Relaxed structures: NaGaTe2

In NaGaTe2, a fraction x of the Na atoms was replaced by K. Every composition used one cell of 12 atoms with 3 of these sites, and the atoms and the lattice relaxed.

NaGaTe2 (C2/m), relaxed in r2SCAN (VASP):
{"group": "C2/m", "cell": {"a": 7.107, "b": 4.104, "c": 7.931, "beta": 107.37}, "sites": [["Ga", "2d", 0, 0.5, 0.5], ["Na", "2a", 0, 0, 0], ["Te", "4i", 0.2367, 0, 0.7092]]}

NaGaTe2 (C2/m), relaxed in PBEsol (GPAW):
{"group": "C2/m", "cell": {"a": 6.996, "b": 4.039, "c": 7.962, "beta": 107.02}, "sites": [["Ga", "2d", 0, 0.5, 0.5], ["Na", "2a", 0, 0, 0], ["Te", "4i", 0.2361, 0, 0.7086]]}

NaGaTe2 (C2/m), relaxed in WC (SIESTA):
{"group": "C2/m", "cell": {"a": 7.042, "b": 4.069, "c": 7.983, "beta": 107.11}, "sites": [["Ga", "2d", 0, 0.5, 0.5], ["Na", "2a", 0, 0, 0], ["Te", "4i", 0.2365, 0, 0.7097]]}

KNa2Ga3Te6 (C2/m), unstable to distortion according to a learned potential, relaxed in PBEsol (GPAW):
{"group": "C2/m", "cell": {"a": 7.058, "b": 12.207, "c": 8.151, "beta": 106.54}, "sites": [["Ga", "2d", 0, 0.5, 0.5], ["Ga", "4h", 0, 0.1668, 0.5], ["K", "2a", 0, 0, 0], ["Na", "4g", 0, 0.3324, 0], ["Te", "4i", 0.2393, 0, 0.6967], ["Te", "8j", 0.2288, 0.3291, 0.7034]]}

KNa2Ga3Te6 (C2/m), unstable to distortion according to a learned potential, relaxed in WC (SIESTA):
{"group": "C2/m", "cell": {"a": 7.108, "b": 12.292, "c": 8.172, "beta": 106.63}, "sites": [["Ga", "2d", 0, 0.5, 0.5], ["Ga", "4h", 0, 0.1669, 0.5], ["K", "2a", 0, 0, 0], ["Na", "4g", 0, 0.3327, 0], ["Te", "4i", 0.2397, 0, 0.6982], ["Te", "8j", 0.2295, 0.3292, 0.7043]]}

K2NaGa3Te6 (C2/m), unstable to distortion according to a learned potential, relaxed in PBEsol (GPAW):
{"group": "C2/m", "cell": {"a": 7.107, "b": 12.266, "c": 8.346, "beta": 106.21}, "sites": [["Ga", "2d", 0, 0.5, 0.5], ["Ga", "4h", 0, 0.1658, 0.5], ["K", "4g", 0, 0.3323, 0], ["Na", "2a", 0, 0, 0], ["Te", "4i", 0.2231, 0, 0.6999], ["Te", "8j", 0.233, 0.337, 0.6921]]}

K2NaGa3Te6 (C2/m), unstable to distortion according to a learned potential, relaxed in WC (SIESTA):
{"group": "C2/m", "cell": {"a": 7.159, "b": 12.338, "c": 8.358, "beta": 106.31}, "sites": [["Ga", "2d", 0, 0.5, 0.5], ["Ga", "4h", 0, 0.1661, 0.5], ["K", "4g", 0, 0.3325, 0], ["Na", "2a", 0, 0, 0], ["Te", "4i", 0.223, 0, 0.701], ["Te", "8j", 0.2333, 0.3369, 0.6933]]}

KGaTe2 (C2/m), relaxed in r2SCAN (VASP):
{"group": "C2/m", "cell": {"a": 7.239, "b": 4.182, "c": 8.587, "beta": 106.32}, "sites": [["Ga", "2d", 0, 0.5, 0.5], ["K", "2a", 0, 0, 0], ["Te", "4i", 0.2296, 0, 0.6887]]}

KGaTe2 (C2/m), relaxed in PBEsol (GPAW):
{"group": "C2/m", "cell": {"a": 7.124, "b": 4.113, "c": 8.542, "beta": 106.13}, "sites": [["Ga", "2d", 0, 0.5, 0.5], ["K", "2a", 0, 0, 0], ["Te", "4i", 0.2298, 0, 0.6892]]}

KGaTe2 (C2/m), relaxed in WC (SIESTA):
{"group": "C2/m", "cell": {"a": 7.176, "b": 4.143, "c": 8.538, "beta": 106.26}, "sites": [["Ga", "2d", 0, 0.5, 0.5], ["K", "2a", 0, 0, 0], ["Te", "4i", 0.2303, 0, 0.6907]]}
